Relaxed crystal structures

Cs2NaIrF6 (Fm-3m), relaxed in r2SCAN+rVV10:
{"group": "Fm-3m", "cell": {"a": 8.673}, "sites": [["Cs", "8c", 0.25, 0.25, 0.25], ["Na", "4a", 0, 0, 0], ["Ir", "4b", 0.5, 0.5, 0.5], ["F", "24e", 0.2664, 0, 0]]}

NaLiPb2F6 (Fm-3m), relaxed in r2SCAN+rVV10:
{"group": "Fm-3m", "cell": {"a": 7.905}, "sites": [["Pb", "8c", 0.25, 0.25, 0.25], ["Na", "4a", 0, 0, 0], ["Li", "4b", 0.5, 0.5, 0.5], ["F", "24e", 0.2612, 0, 0]]}

Cs2NaIrF6 (R-3m), relaxed in r2SCAN+rVV10:
{"group": "R-3m", "cell": {"a": 6.209, "c": 30.497}, "sites": [["Cs", "6c", 0, 0, 0.1275], ["Cs", "6c", 0, 0, 0.2848], ["Na", "6c", 0, 0, 0.4049], ["Ir", "3a", 0, 0, 0], ["Ir", "3b", 0, 0, 0.5], ["F", "18h", 0.1482, 0.8518, 0.4594], ["F", "18h", 0.1784, 0.8216, 0.6295]]}

Cs2NaIrF6 (P-3m1), relaxed in r2SCAN+rVV10:
{"group": "P-3m1", "cell": {"a": 6.16, "c": 5.563}, "sites": [["Cs", "2d", "1/3", "2/3", 0.7688], ["Na", "1b", 0, 0, 0.5], ["Ir", "1a", 0, 0, 0], ["F", "6i", 0.1508, 0.8492, 0.2198]]}
